Relaxed structures from a DFT study of Be on Ga's site at the As core of the 30° Shockley partial in GaAs (F-43m)

They can include metastable forms and reference structures, such as a clean host or a free molecule. Learned potentials proposed many of the starting structures, and made any amorphous part.

The defect in the dipole's cell (As288BeGa287, charge -3), relaxed in r2SCAN:
576
Lattice="21.4436 -19.6645 0.9696 20.3312 19.6645 -0.8532 0 0 16.0337" pbc="T T T"
As 12.492 9.397 -0.358
Ga 28.729 10.24 -0.283
As 17.19 6.125 -0.184
As 24.152 6.126 -0.152
Ga 19.507 6.938 -0.151
Ga 26.457 6.946 -0.204
As 19.487 9.393 -0.162
As 26.431 9.395 -0.206
Ga 14.823 10.208 -0.231
Ga 21.804 10.211 -0.154
As 14.851 12.672 -0.204
Ga 17.241 3.668 -0.12
Ga 24.213 3.673 -0.099
As 21.81 12.664 -0.117
Ga 17.182 13.485 -0.129
Ga 24.124 13.487 -0.141
As 24.148 15.936 -0.062
Ga 15.148 0.383 0.049
As 17.243 15.941 -0.043
Ga 19.574 16.775 -0.014
Ga 26.856 -2.859 0.237
Ga 12.98 -2.858 0.282
As 12.891 -0.404 0.255
As 29.294 -6.939 0.405
As 31.64 -3.584 0.396
Ga 10.74 -6.283 0.459
Ga 31.622 -6.068 0.497
As 10.764 -3.885 0.479
As 8.4 -6.996 0.604
Ga 6.122 -2.889 0.744
Ga 33.997 -2.805 0.863
As 6.181 -0.434 0.959
Ga 3.938 0.421 0.998
As 41.189 -0.425 1.103
Ga 38.913 0.414 1.162
As 4.233 2.872 1.227
As 34.159 -0.361 1.281
Ga 6.615 3.64 1.326
As 6.65 6.114 1.397
Ga 34.488 3.753 1.508
As 34.527 6.193 1.537
Ga 8.997 6.909 1.569
Ga 11.327 10.247 1.619
As 11.43 2.636 1.701
As 32.187 2.999 1.676
As 13.678 6.097 1.721
Ga 29.908 7.004 1.672
As 29.896 9.438 1.694
Ga 13.685 3.62 1.795
As 27.621 6.138 1.792
Ga 15.998 6.926 1.804
As 15.994 9.39 1.785
As 22.966 9.395 1.845
Ga 18.318 10.207 1.839
Ga 25.276 10.217 1.807
As 25.278 12.665 1.842
As 9.716 -0.578 1.854
As 18.433 2.855 1.905
As 25.378 2.857 1.91
Ga 20.737 3.671 1.916
Ga 27.674 3.683 1.851
As 20.68 6.125 1.86
Ga 22.99 6.942 1.853
As 18.335 12.665 1.877
Ga 20.657 13.486 1.897
As 23.214 -0.42 2.049
As 30.038 -0.406 1.955
Be 11.755 0.358 2.044
Ga 18.586 0.403 2.048
Ga 25.512 0.403 2.01
As 20.702 15.94 1.981
Ga 23.02 16.776 1.965
As 16.312 -0.419 2.073
As 18.726 -16.786 2.213
Ga 21.044 -15.959 2.187
As 21.041 -3.686 2.188
Ga 16.409 -2.868 2.196
Ga 23.351 -2.872 2.192
As 21.108 -13.502 2.258
Ga 16.5 -12.664 2.313
Ga 23.434 -12.689 2.274
As 16.503 -10.216 2.333
As 23.452 -10.23 2.296
Ga 18.813 -9.403 2.291
Ga 25.781 -9.424 2.348
As 18.789 -6.952 2.271
As 25.768 -6.963 2.313
Ga 14.167 -6.149 2.331
Ga 21.1 -6.138 2.257
As 14.128 -3.707 2.276
As 28.049 -3.68 2.286
Ga 30.369 -2.82 2.322
Ga 11.891 -9.458 2.446
Ga 28.093 -6.139 2.382
Ga 9.596 -2.967 2.428
Ga 32.165 0.658 2.378
As 30.451 -10.27 2.49
As 11.889 -7.036 2.453
As 32.79 -6.936 2.537
Ga 7.254 -6.167 2.628
As 7.275 -3.731 2.696
Ga 35.132 -6.151 2.759
As 35.185 -3.692 2.846
Ga 37.542 -2.89 2.942
Ga 7.588 0.315 2.904
As 2.785 -0.425 2.97
Ga 0.521 0.419 3.031
As 37.779 -0.435 3.154
Ga 35.5 0.369 3.25
As 7.828 2.778 3.314
As 35.613 2.858 3.464
Ga 10.216 3.535 3.599
As 10.174 6.041 3.593
Ga 33.38 7.002 3.564
As 12.494 9.4 3.649
Ga 31.081 3.855 3.692
As 31.05 6.269 3.682
Ga 12.489 6.918 3.695
Ga 28.739 10.241 3.719
As 14.93 2.839 3.831
As 28.839 2.866 3.843
As 17.189 6.122 3.822
Ga 26.462 6.956 3.801
As 19.489 9.393 3.845
As 26.435 9.404 3.8
Ga 14.823 10.216 3.776
As 14.845 12.682 3.807
As 21.912 2.854 3.933
Ga 17.235 3.664 3.886
Ga 24.212 3.673 3.909
As 24.157 6.127 3.855
Ga 19.505 6.937 3.856
Ga 21.806 10.213 3.853
As 21.817 12.667 3.888
Ga 17.177 13.488 3.885
Ga 24.132 13.496 3.86
As 24.175 15.944 3.933
As 12.772 -0.398 3.974
Ga 15.057 0.378 4.025
Ga 22.046 0.401 4.044
Ga 28.908 0.384 3.98
As 17.232 15.944 3.978
Ga 19.563 16.776 4.002
As 19.755 -0.416 4.065
As 26.624 -0.421 4.058
As 22.185 -16.785 4.183
Ga 17.577 -15.961 4.237
Ga 24.528 -15.965 4.206
As 17.571 -3.685 4.211
As 24.529 -3.693 4.222
Ga 19.868 -2.867 4.182
Ga 12.945 -2.827 4.245
As 17.64 -13.502 4.302
As 24.591 -13.505 4.28
Ga 19.954 -12.684 4.271
As 19.967 -10.227 4.294
Ga 15.348 -9.399 4.349
Ga 22.285 -9.413 4.296
As 15.325 -6.954 4.334
As 22.266 -6.958 4.273
Ga 17.626 -6.133 4.275
Ga 24.586 -6.148 4.3
Ga 26.845 -2.866 4.255
Ga 26.937 -12.716 4.36
As 13.049 -10.231 4.441
As 26.957 -10.243 4.365
As 29.298 -6.94 4.413
Ga 10.719 -6.188 4.442
As 10.701 -3.767 4.441
As 31.655 -3.584 4.401
Ga 29.29 -9.42 4.468
Ga 31.627 -6.07 4.503
As 8.404 -6.986 4.605
Ga 6.154 -2.86 4.734
Ga 34.036 -2.845 4.857
As 6.287 -0.414 4.895
Ga 4.017 0.402 4.946
Ga 32.25 0.654 4.862
As 41.145 -0.423 5.141
Ga 38.863 0.413 5.21
As 4.251 2.86 5.223
As 34.371 -0.43 5.28
Ga 6.639 3.606 5.315
As 6.66 6.092 5.394
Ga 34.509 3.758 5.488
As 34.535 6.198 5.547
As 32.225 2.98 5.64
Ga 9.002 6.896 5.562
Ga 11.327 10.246 5.626
As 9.444 -0.578 5.691
As 11.419 2.772 5.703
As 13.685 6.115 5.728
Ga 29.903 7.022 5.712
As 29.892 9.455 5.716
Ga 13.72 3.645 5.799
Ga 27.666 3.691 5.829
As 27.617 6.147 5.8
Ga 16.006 6.935 5.81
As 16 9.397 5.79
Ga 18.324 10.21 5.846
Ga 25.275 10.218 5.815
As 25.274 12.664 5.848
As 30.237 -0.349 5.949
As 18.428 2.856 5.912
As 25.372 2.859 5.92
Ga 20.735 3.668 5.925
As 20.679 6.124 5.868
Ga 22.99 6.941 5.859
As 22.965 9.394 5.852
As 18.344 12.666 5.882
Ga 20.665 13.489 5.901
As 16.266 -0.414 6.049
Ga 11.643 0.307 6.034
Ga 18.556 0.403 6.041
Ga 25.475 0.404 6.047
As 20.719 15.943 5.981
Ga 23.042 16.781 5.959
As 23.188 -0.422 6.075
As 18.715 -16.786 6.227
Ga 21.038 -15.96 6.198
As 21.035 -3.686 6.203
Ga 16.387 -2.862 6.201
Ga 23.344 -2.873 6.205
As 21.107 -13.502 6.268
Ga 16.506 -12.659 6.321
Ga 23.433 -12.686 6.283
As 16.504 -10.211 6.346
As 23.455 -10.227 6.304
Ga 18.813 -9.4 6.303
As 25.778 -6.955 6.319
As 18.786 -6.949 6.285
Ga 14.151 -6.123 6.332
Ga 21.096 -6.138 6.27
As 14.096 -3.677 6.259
As 28.073 -3.661 6.29
Ga 30.397 -2.784 6.32
Ga 25.785 -9.418 6.353
As 11.863 -6.984 6.443
Ga 28.105 -6.126 6.388
Ga 9.549 -2.863 6.445
As 30.454 -10.279 6.494
Ga 11.879 -9.417 6.451
As 32.788 -6.937 6.548
Ga 7.247 -6.161 6.629
As 7.262 -3.732 6.702
Ga 35.127 -6.15 6.778
As 35.172 -3.689 6.882
As 2.844 -0.42 6.941
Ga 37.525 -2.879 6.963
Ga 7.615 0.314 6.995
Ga 0.572 0.415 7.018
As 37.7 -0.418 7.21
Ga 35.408 0.446 7.339
As 7.814 2.789 7.344
As 35.599 2.904 7.484
Ga 10.181 3.566 7.634
As 10.171 6.062 7.608
Ga 33.373 7.006 7.57
Ga 31.083 3.738 7.677
As 31.07 6.189 7.679
Ga 12.492 6.924 7.705
As 12.497 9.404 7.658
Ga 28.729 10.262 7.728
As 14.93 2.847 7.846
As 28.811 2.89 7.84
As 17.19 6.127 7.831
Ga 26.457 6.953 7.812
As 26.433 9.404 7.809
Ga 14.828 10.213 7.784
As 14.855 12.676 7.813
Ga 28.993 0.444 7.913
As 21.908 2.853 7.943
Ga 17.237 3.669 7.896
Ga 24.211 3.675 7.918
As 24.152 6.129 7.865
Ga 19.507 6.939 7.865
As 19.49 9.395 7.854
Ga 21.806 10.214 7.861
As 21.816 12.669 7.897
Ga 17.187 13.488 7.888
Ga 24.131 13.497 7.867
As 24.169 15.946 7.944
As 26.695 -0.409 8.033
Ga 15.095 0.391 8.042
As 17.251 15.944 7.975
Ga 19.586 16.776 8.004
As 12.822 -0.423 8.11
As 19.713 -0.415 8.075
Ga 22.011 0.399 8.059
As 22.198 -16.786 8.183
Ga 24.54 -15.968 8.198
As 17.55 -3.68 8.219
As 24.539 -3.687 8.226
Ga 19.851 -2.866 8.191
Ga 17.58 -15.956 8.252
As 17.641 -13.498 8.312
As 24.598 -13.507 8.282
Ga 19.956 -12.683 8.281
As 19.972 -10.226 8.302
Ga 22.29 -9.412 8.304
As 22.273 -6.956 8.28
As 15.304 -6.942 8.339
Ga 17.612 -6.13 8.285
Ga 24.593 -6.144 8.305
Ga 12.934 -2.867 8.269
Ga 26.857 -2.859 8.254
Ga 26.943 -12.718 8.352
As 13.03 -10.213 8.448
As 26.959 -10.246 8.367
Ga 15.336 -9.391 8.356
As 29.296 -6.944 8.42
As 10.668 -3.733 8.448
As 31.641 -3.586 8.413
Ga 29.292 -9.424 8.47
Ga 10.706 -6.155 8.451
Ga 31.623 -6.071 8.513
As 8.397 -6.972 8.611
Ga 6.149 -2.869 8.742
Ga 33.998 -2.807 8.881
As 6.263 -0.415 8.934
Ga 4.001 0.41 8.961
As 41.209 -0.425 9.134
Ga 38.928 0.412 9.189
As 4.245 2.868 9.23
As 34.159 -0.364 9.301
Ga 6.622 3.645 9.316
As 6.653 6.119 9.404
Ga 34.489 3.753 9.525
As 34.528 6.194 9.553
Ga 8.998 6.911 9.576
Ga 11.33 10.248 9.636
As 11.414 2.786 9.719
As 32.188 3 9.692
As 13.685 6.119 9.74
Ga 29.908 7.015 9.688
As 29.891 9.453 9.708
As 9.431 -0.558 9.798
Ga 13.718 3.651 9.815
As 27.622 6.144 9.807
Ga 16.007 6.937 9.821
As 16 9.399 9.802
Ga 25.273 10.216 9.823
As 18.422 2.854 9.923
As 25.379 2.859 9.926
Ga 20.731 3.667 9.935
Ga 27.675 3.688 9.866
As 20.676 6.122 9.878
Ga 22.987 6.94 9.87
As 22.963 9.393 9.861
Ga 18.324 10.213 9.856
As 18.344 12.671 9.894
As 25.27 12.663 9.856
Ga 20.667 13.492 9.912
As 30.039 -0.407 9.97
Ga 25.51 0.405 10.025
As 20.722 15.947 9.998
Ga 23.048 16.782 9.975
As 16.235 -0.412 10.096
As 23.211 -0.42 10.062
Ga 11.609 0.337 10.12
Ga 18.535 0.401 10.069
As 18.732 -16.788 10.23
Ga 21.051 -15.963 10.201
As 21.038 -3.685 10.203
Ga 16.376 -2.861 10.218
Ga 23.349 -2.872 10.207
As 21.114 -13.505 10.274
Ga 16.501 -12.66 10.329
Ga 23.439 -12.691 10.288
As 16.502 -10.21 10.347
As 23.456 -10.232 10.311
Ga 18.813 -9.402 10.307
As 18.787 -6.951 10.285
As 25.771 -6.964 10.326
Ga 21.098 -6.138 10.273
As 14.081 -3.678 10.293
As 28.051 -3.682 10.302
Ga 30.37 -2.821 10.338
Ga 25.784 -9.425 10.357
Ga 14.141 -6.124 10.352
Ga 28.096 -6.141 10.397
Ga 32.165 0.659 10.393
As 30.454 -10.268 10.505
Ga 11.867 -9.388 10.464
As 11.837 -6.942 10.471
Ga 9.533 -2.851 10.474
As 32.793 -6.936 10.554
Ga 7.243 -6.171 10.64
As 7.26 -3.742 10.709
Ga 35.134 -6.151 10.776
As 35.189 -3.691 10.863
Ga 37.547 -2.89 10.959
As 2.869 -0.417 10.981
Ga 7.572 0.373 10.975
Ga 0.58 0.413 11.051
As 37.783 -0.436 11.173
Ga 35.503 0.367 11.267
As 7.788 2.827 11.347
As 35.617 2.856 11.477
Ga 10.166 3.57 11.648
As 10.166 6.065 11.622
Ga 33.377 7.012 11.569
Ga 31.082 3.857 11.706
As 31.05 6.272 11.695
Ga 12.491 6.921 11.72
As 12.495 9.402 11.669
Ga 28.739 10.241 11.738
As 17.185 6.121 11.842
Ga 26.462 6.957 11.818
As 26.434 9.406 11.817
Ga 14.824 10.217 11.794
As 14.848 12.683 11.825
As 14.919 2.843 11.861
As 21.911 2.853 11.948
As 28.839 2.867 11.858
Ga 17.235 3.662 11.909
Ga 24.212 3.672 11.925
As 24.157 6.127 11.872
Ga 19.503 6.935 11.875
As 19.488 9.392 11.862
Ga 21.806 10.213 11.87
As 21.819 12.668 11.906
Ga 17.181 13.489 11.901
Ga 24.135 13.494 11.879
Ga 28.909 0.385 11.993
As 17.238 15.946 11.995
As 24.179 15.948 11.96
Ga 19.572 16.777 12.016
As 19.743 -0.417 12.069
As 26.625 -0.421 12.07
Ga 15.04 0.39 12.099
Ga 22.039 0.399 12.053
As 22.197 -16.787 12.197
Ga 24.538 -15.968 12.209
As 17.564 -3.685 12.218
As 24.531 -3.695 12.235
Ga 19.863 -2.868 12.193
As 12.734 -0.428 12.212
Ga 17.581 -15.963 12.251
As 17.644 -13.503 12.315
As 24.597 -13.507 12.295
Ga 19.958 -12.686 12.285
As 19.97 -10.229 12.307
Ga 22.288 -9.415 12.31
As 22.269 -6.96 12.286
As 15.317 -6.947 12.343
Ga 24.589 -6.151 12.314
Ga 17.622 -6.134 12.287
Ga 12.926 -2.868 12.313
Ga 26.846 -2.867 12.269
Ga 26.937 -12.704 12.364
As 13.042 -10.216 12.435
As 26.957 -10.235 12.378
Ga 15.345 -9.392 12.36
As 29.299 -6.94 12.429
As 31.656 -3.584 12.418
Ga 29.293 -9.419 12.484
Ga 10.678 -6.114 12.498
Ga 31.628 -6.069 12.52
As 10.628 -3.659 12.517
As 8.391 -6.984 12.625
Ga 6.171 -2.898 12.758
Ga 34.036 -2.845 12.873
As 6.356 -0.438 12.945
Ga 32.248 0.655 12.876
Ga 4.066 0.411 12.995
As 41.167 -0.422 13.149
Ga 38.878 0.414 13.222
As 4.253 2.872 13.243
As 34.368 -0.429 13.294
Ga 6.614 3.672 13.333
As 6.651 6.136 13.415
Ga 34.509 3.758 13.497
As 34.536 6.197 13.549
Ga 8.999 6.909 13.595
Ga 11.328 10.249 13.646
As 11.378 2.766 13.749
As 32.225 2.98 13.654
Ga 29.903 7.016 13.728
As 29.892 9.449 13.732
Ga 13.708 3.626 13.837
Ga 27.667 3.689 13.845
As 13.672 6.101 13.754
As 27.617 6.144 13.816
Ga 15.998 6.926 13.831
As 15.995 9.39 13.809
Ga 25.272 10.208 13.834
As 18.431 2.853 13.931
As 25.373 2.857 13.935
Ga 20.738 3.667 13.942
As 20.678 6.122 13.885
Ga 22.989 6.938 13.876
As 22.961 9.39 13.87
Ga 18.32 10.205 13.864
As 18.342 12.663 13.899
As 25.264 12.654 13.872
Ga 20.664 13.488 13.919
As 30.236 -0.349 13.964
As 20.717 15.943 14.001
Ga 23.039 16.781 13.983
As 16.288 -0.423 14.08
As 23.191 -0.424 14.081
Ga 18.573 0.401 14.059
Ga 25.478 0.403 14.059
As 18.721 -16.786 14.241
Ga 21.044 -15.962 14.212
As 21.038 -3.688 14.211
Ga 16.399 -2.872 14.217
Ga 23.347 -2.875 14.217
As 21.109 -13.504 14.283
Ga 16.507 -12.661 14.331
Ga 23.436 -12.688 14.298
As 23.456 -10.228 14.32
Ga 18.815 -9.403 14.314
As 18.789 -6.953 14.293
As 25.778 -6.955 14.336
Ga 21.099 -6.14 14.281
As 14.11 -3.694 14.3
As 28.073 -3.661 14.306
Ga 30.397 -2.783 14.336
Ga 11.641 0.351 14.314
As 16.506 -10.214 14.353
Ga 25.785 -9.418 14.371
As 11.868 -6.999 14.442
Ga 14.158 -6.139 14.357
Ga 28.105 -6.125 14.404
As 30.454 -10.269 14.517
Ga 11.881 -9.432 14.452
As 32.788 -6.935 14.566
Ga 9.54 -2.986 14.649
Ga 7.24 -6.196 14.658
As 7.236 -3.765 14.748
Ga 35.128 -6.149 14.795
As 35.172 -3.688 14.897
Ga 37.524 -2.877 14.976
As 2.857 -0.418 14.969
Ga 0.578 0.416 15.032
Ga 7.359 0.404 15.047
As 37.697 -0.416 15.215
As 9.538 -0.614 15.327
Ga 35.406 0.449 15.349
As 7.777 2.835 15.351
As 35.597 2.907 15.497
As 10.16 6.047 15.637
Ga 33.377 6.988 15.576
Ga 10.192 3.546 15.722
Ga 31.082 3.734 15.693
As 31.07 6.183 15.694
Ga 12.482 6.915 15.733
Ga 28.992 0.442 15.929
As 14.938 2.837 15.87
As 28.81 2.887 15.857
As 26.693 -0.41 16.049
As 21.913 2.851 15.959
As 19.739 -0.418 16.084
Ga 22.03 0.398 16.071
As 22.195 -16.786 16.204
Ga 24.534 -15.967 16.223
As 17.569 -3.69 16.229
As 24.538 -3.687 16.242
Ga 19.865 -2.87 16.203
Ga 17.58 -15.955 16.266
As 17.64 -13.497 16.326
As 24.595 -13.507 16.302
Ga 19.955 -12.683 16.295
As 19.971 -10.226 16.317
Ga 22.289 -9.412 16.32
As 22.272 -6.956 16.295
Ga 17.623 -6.138 16.296
Ga 24.593 -6.145 16.322
Ga 26.936 -12.709 16.384
As 13.039 -10.236 16.446
As 26.956 -10.239 16.391
Ga 15.344 -9.408 16.368
As 15.321 -6.962 16.352
Ga 29.289 -9.418 16.493
